Relaxed structures: KMg2Cd2As3

Films of KMg2Cd2As3 with (11-20) faces were cut to different thicknesses. Each has the bulk's composition, and bare surfaces. Indices refer to the conventional cell of the ordered crystal (R-3m). The in-plane lattice was held at the bulk's, and all atoms relaxed.

The (11-20) surface of KMg2Cd2As3 (R-3m), 4.4 Å film, relaxed in HSE06:
16
Lattice="12.3289 0.0111 0 -1.6168 7.5454 0 0 0 15.2075" pbc="T T F"
As 2.076 1.52 6.065
As 8.636 6.036 6.065
Mg 4.598 1.99 6.453
K -0.808 3.773 6.477
Mg 6.114 5.566 6.453
As 6.164 0.006 7.015
Cd 9.205 0.499 7.288
Cd 1.507 7.057 7.288
Cd 2.315 3.285 7.92
Cd 8.397 4.272 7.92
As 5.356 3.778 8.193
K 0 0 8.731
Mg 6.922 1.794 8.754
Mg 3.79 5.763 8.754
As 9.445 2.264 9.142
As 1.267 5.293 9.142

The (11-20) surface of KMg2Cd2As3 (R-3m), 4.4 Å film, relaxed in PBEsol:
16
Lattice="12.1662 0.0001 0 -1.6022 7.4771 0 0 0 15.2075" pbc="T T F"
As 2.002 1.508 6.08
As 8.562 5.969 6.08
Mg 4.525 1.995 6.443
Mg 6.039 5.483 6.443
K -0.801 3.739 6.53
As 6.083 0 6.973
Cd 9.064 0.468 7.291
Cd 1.5 7.009 7.291
Cd 2.301 3.271 7.916
Cd 8.263 4.206 7.916
As 5.282 3.739 8.234
K 0 0 8.677
Mg 6.84 1.744 8.764
Mg 3.724 5.733 8.764
As 9.363 2.23 9.127
As 1.201 5.247 9.127

The (11-20) surface of KMg2Cd2As3 (R-3m), 4.4 Å film, relaxed in r2SCAN:
16
Lattice="12.2545 -0.0001 0 -1.6139 7.5318 0 0 0 15.2075" pbc="T T F"
As 2.037 1.518 6.074
As 8.604 6.014 6.074
Mg 4.56 1.983 6.466
K -0.807 3.766 6.457
Mg 6.081 5.549 6.466
As 6.127 0 7.002
Cd 9.165 0.491 7.281
Cd 1.476 7.041 7.281
Cd 2.283 3.275 7.927
Cd 8.358 4.257 7.927
As 5.32 3.766 8.205
Mg 6.888 1.783 8.741
Mg 3.753 5.749 8.741
K 0 0 8.75
As 9.411 2.248 9.133
As 1.23 5.284 9.133

The (11-20) surface of KMg2Cd2As3 (R-3m), 6.6 Å film, relaxed in HSE06:
24
Lattice="12.3289 0.0111 0 -1.6168 7.5454 0 0 0 17.4149" pbc="T T F"
As 2.153 1.93 6.195
As 8.559 5.626 6.195
K -0.808 3.773 6.295
As 6.164 0.006 6.58
Mg 4.638 2.111 6.655
Mg 6.074 5.446 6.655
Cd 9.28 0.376 6.912
Cd 1.432 7.18 6.912
K 0 0 8.707
Mg 6.983 1.468 8.707
As 9.587 2.242 8.707
Cd 2.299 2.839 8.707
As 5.356 3.778 8.707
Cd 8.413 4.718 8.707
As 1.125 5.314 8.707
Mg 3.729 6.089 8.707
Cd 9.28 0.376 10.503
Cd 1.432 7.18 10.503
As 6.164 0.006 10.835
Mg 4.638 2.111 10.76
Mg 6.074 5.446 10.76
K -0.808 3.773 11.12
As 2.153 1.93 11.22
As 8.559 5.626 11.22

The (11-20) surface of KMg2Cd2As3 (R-3m), 6.6 Å film, relaxed in PBEsol:
24
Lattice="12.1662 0.0001 0 -1.6022 7.4771 0 0 0 17.4149" pbc="T T F"
As 2.082 1.903 6.213
As 8.482 5.574 6.213
K -0.801 3.739 6.325
As 6.083 0 6.565
Mg 4.572 2.116 6.621
Mg 5.992 5.361 6.621
Cd 9.127 0.349 6.96
Cd 1.437 7.128 6.96
K 0 0 8.707
Mg 6.883 1.458 8.707
As 9.484 2.239 8.707
Cd 2.303 2.808 8.707
As 5.282 3.739 8.707
Cd 8.261 4.669 8.707
As 1.08 5.238 8.707
Mg 3.681 6.019 8.707
Cd 9.127 0.349 10.455
Cd 1.437 7.128 10.455
As 6.083 0 10.85
Mg 4.572 2.116 10.794
Mg 5.992 5.361 10.794
K -0.801 3.739 11.09
As 2.082 1.903 11.202
As 8.482 5.574 11.202

The (11-20) surface of KMg2Cd2As3 (R-3m), 6.6 Å film, relaxed in r2SCAN:
24
Lattice="12.2545 -0.0001 0 -1.6139 7.5318 0 0 0 17.4149" pbc="T T F"
As 2.116 1.917 6.2
As 8.524 5.614 6.2
K -0.807 3.766 6.28
As 6.127 0 6.588
Mg 4.603 2.102 6.653
Mg 6.038 5.43 6.653
Cd 9.23 0.367 6.924
Cd 1.411 7.165 6.924
K 0 0 8.707
Mg 6.947 1.469 8.707
As 9.546 2.239 8.707
Cd 2.26 2.819 8.707
As 5.32 3.766 8.707
Cd 8.381 4.712 8.707
As 1.095 5.293 8.707
Mg 3.694 6.062 8.707
Cd 9.23 0.367 10.491
Cd 1.411 7.165 10.491
As 6.127 0 10.827
Mg 4.603 2.102 10.762
Mg 6.038 5.43 10.762
K -0.807 3.766 11.135
As 2.116 1.917 11.215
As 8.524 5.614 11.215

The (11-20) surface of KMg2Cd2As3 (R-3m), 8.8 Å film, relaxed in HSE06:
32
Lattice="12.3289 0.0111 0 -1.6168 7.5454 0 0 0 19.6224" pbc="T T F"
As 2.209 1.899 6.091
As 8.503 5.657 6.091
K -0.808 3.773 6.301
Mg 4.684 2.14 6.627
Mg 6.028 5.416 6.627
As 6.164 0.006 6.82
Cd 9.223 0.337 7.005
Cd 1.489 7.22 7.005
Cd 2.233 2.962 8.519
Cd 8.479 4.595 8.519
K 0 0 8.56
As 5.356 3.778 8.642
Mg 7.028 1.539 8.823
As 9.602 2.175 8.774
As 1.11 5.382 8.774
Mg 3.684 6.017 8.823
As 1.918 1.609 10.849
Mg 4.492 2.244 10.799
Mg 6.22 5.312 10.799
As 8.794 5.947 10.849
As 6.164 0.006 10.98
Cd 9.288 0.822 11.104
K -0.808 3.773 11.063
Cd 1.425 6.735 11.104
Cd 2.297 3.447 12.618
Cd 8.415 4.11 12.618
As 5.356 3.778 12.802
Mg 6.837 1.644 12.995
Mg 3.875 5.913 12.995
K 0 0 13.321
As 9.311 1.885 13.531
As 1.401 5.672 13.531

The (11-20) surface of KMg2Cd2As3 (R-3m), 8.8 Å film, relaxed in PBEsol:
32
Lattice="12.1662 0.0001 0 -1.6022 7.4771 0 0 0 19.6224" pbc="T T F"
As 2.136 1.873 6.127
As 8.428 5.605 6.127
K -0.801 3.739 6.364
Mg 4.616 2.142 6.614
Mg 5.948 5.335 6.614
As 6.083 0 6.821
Cd 9.077 0.309 7.063
Cd 1.487 7.168 7.063
K 0 0 8.535
Cd 2.223 2.93 8.543
Cd 8.341 4.548 8.543
As 5.282 3.739 8.659
Mg 6.947 1.535 8.831
As 9.519 2.165 8.785
As 1.045 5.312 8.785
Mg 3.617 5.942 8.831
As 1.846 1.573 10.837
Mg 4.418 2.203 10.791
Mg 6.146 5.274 10.791
As 8.718 5.904 10.837
As 6.083 0 10.964
Cd 9.142 0.809 11.079
K -0.801 3.739 11.088
Cd 1.422 6.668 11.079
Cd 2.288 3.429 12.559
Cd 8.276 4.048 12.559
As 5.282 3.739 12.802
Mg 6.749 1.596 13.009
Mg 3.815 5.881 13.009
K 0 0 13.258
As 9.229 1.866 13.495
As 1.335 5.611 13.495

The (11-20) surface of KMg2Cd2As3 (R-3m), 8.8 Å film, relaxed in r2SCAN:
32
Lattice="12.2545 -0.0001 0 -1.6139 7.5318 0 0 0 19.6224" pbc="T T F"
As 2.173 1.889 6.102
As 8.468 5.643 6.102
K -0.807 3.766 6.291
Mg 4.648 2.132 6.637
Mg 5.993 5.4 6.637
As 6.127 0 6.824
Cd 9.172 0.329 7.011
Cd 1.469 7.203 7.011
K 0 0 8.54
Cd 2.192 2.944 8.526
Cd 8.449 4.588 8.526
As 5.32 3.766 8.651
Mg 6.992 1.535 8.823
As 9.564 2.169 8.77
As 1.077 5.363 8.77
Mg 3.649 5.997 8.823
Mg 4.456 2.231 10.799
Mg 6.185 5.3 10.799
As 1.884 1.597 10.852
As 8.757 5.935 10.852
As 6.127 0 10.972
Cd 9.256 0.822 11.096
K -0.807 3.766 11.082
Cd 1.385 6.709 11.096
Cd 2.276 3.437 12.612
Cd 8.365 4.095 12.612
As 5.32 3.766 12.799
Mg 6.8 1.634 12.985
Mg 3.841 5.898 12.985
K 0 0 13.332
As 9.275 1.877 13.52
As 1.366 5.654 13.52

The (11-20) surface of KMg2Cd2As3 (R-3m), 11.0 Å film, relaxed in HSE06:
40
Lattice="12.3289 0.0111 0 -1.6168 7.5454 0 0 0 21.8299" pbc="T T F"
As 2.245 1.972 6.102
As 8.467 5.584 6.102
K -0.808 3.773 6.258
As 6.164 0.006 6.734
Mg 4.707 2.158 6.686
Mg 6.005 5.398 6.686
Cd 9.205 0.312 6.915
Cd 1.507 7.245 6.915
K 0 0 8.551
Cd 2.272 2.972 8.56
Cd 8.44 4.585 8.56
As 9.591 2.159 8.671
As 1.121 5.398 8.671
Mg 7.015 1.488 8.799
As 5.356 3.778 8.777
Mg 3.697 6.069 8.799
As 6.164 0.006 10.915
Cd 9.426 0.718 10.915
As 1.926 1.735 10.915
Mg 4.478 2.235 10.915
K -0.808 3.773 10.915
Mg 6.234 5.321 10.915
As 8.786 5.821 10.915
Cd 1.286 6.839 10.915
Mg 7.015 1.488 13.031
Mg 3.697 6.069 13.031
As 5.356 3.778 13.053
As 9.591 2.159 13.159
As 1.121 5.398 13.159
K 0 0 13.279
Cd 2.272 2.972 13.27
Cd 8.44 4.585 13.27
Cd 9.205 0.312 14.915
Cd 1.507 7.245 14.915
As 6.164 0.006 15.095
Mg 4.707 2.158 15.144
Mg 6.005 5.398 15.144
K -0.808 3.773 15.572
As 2.245 1.972 15.728
As 8.467 5.584 15.728

The (11-20) surface of KMg2Cd2As3 (R-3m), 11.0 Å film, relaxed in PBEsol:
40
Lattice="12.1662 0.0001 0 -1.6022 7.4771 0 0 0 21.8299" pbc="T T F"
As 2.171 1.948 6.146
As 8.393 5.529 6.146
K -0.801 3.739 6.324
As 6.083 0 6.734
Mg 4.643 2.164 6.671
Mg 5.921 5.313 6.671
Cd 9.06 0.281 6.987
Cd 1.504 7.196 6.987
K 0 0 8.56
Cd 2.266 2.94 8.592
Cd 8.298 4.537 8.592
As 9.499 2.148 8.694
As 1.065 5.329 8.694
Mg 6.927 1.481 8.811
As 5.282 3.739 8.797
Mg 3.637 5.996 8.811
As 6.083 0 10.915
Cd 9.282 0.704 10.915
As 1.843 1.701 10.915
Mg 4.393 2.196 10.915
K -0.801 3.739 10.915
Mg 6.171 5.281 10.915
As 8.721 5.776 10.915
Cd 1.282 6.773 10.915
Mg 6.927 1.481 13.019
As 5.282 3.739 13.033
Mg 3.637 5.996 13.019
As 9.499 2.148 13.136
As 1.065 5.329 13.136
Cd 2.266 2.94 13.238
Cd 8.298 4.537 13.238
K 0 0 13.27
Cd 9.06 0.281 14.843
Cd 1.504 7.196 14.843
As 6.083 0 15.095
Mg 4.643 2.164 15.159
Mg 5.921 5.313 15.159
K -0.801 3.739 15.506
As 2.171 1.948 15.684
As 8.393 5.529 15.684

The (11-20) surface of KMg2Cd2As3 (R-3m), 11.0 Å film, relaxed in r2SCAN:
40
Lattice="12.2545 -0.0001 0 -1.6139 7.5318 0 0 0 21.8299" pbc="T T F"
As 2.209 1.959 6.11
As 8.432 5.572 6.11
K -0.807 3.766 6.248
As 6.127 0 6.746
Mg 4.672 2.15 6.691
Mg 5.968 5.381 6.691
Cd 9.151 0.303 6.928
Cd 1.489 7.229 6.928
K 0 0 8.533
Cd 2.233 2.953 8.564
Cd 8.408 4.579 8.564
As 9.549 2.153 8.673
As 1.092 5.379 8.673
Mg 6.977 1.485 8.807
As 5.32 3.766 8.782
Mg 3.663 6.047 8.807
As 6.127 0 10.915
Cd 9.394 0.716 10.915
As 1.889 1.722 10.915
Mg 4.44 2.226 10.915
K -0.807 3.766 10.915
Mg 6.201 5.306 10.915
As 8.751 5.81 10.915
Cd 1.246 6.816 10.915
Mg 6.977 1.485 13.023
As 5.32 3.766 13.048
Mg 3.663 6.047 13.023
As 9.549 2.153 13.157
As 1.092 5.379 13.157
K 0 0 13.297
Cd 2.233 2.953 13.266
Cd 8.408 4.579 13.266
Cd 9.151 0.303 14.902
Cd 1.489 7.229 14.902
As 6.127 0 15.084
Mg 4.672 2.15 15.139
Mg 5.968 5.381 15.139
K -0.807 3.766 15.582
As 2.209 1.959 15.719
As 8.432 5.572 15.719
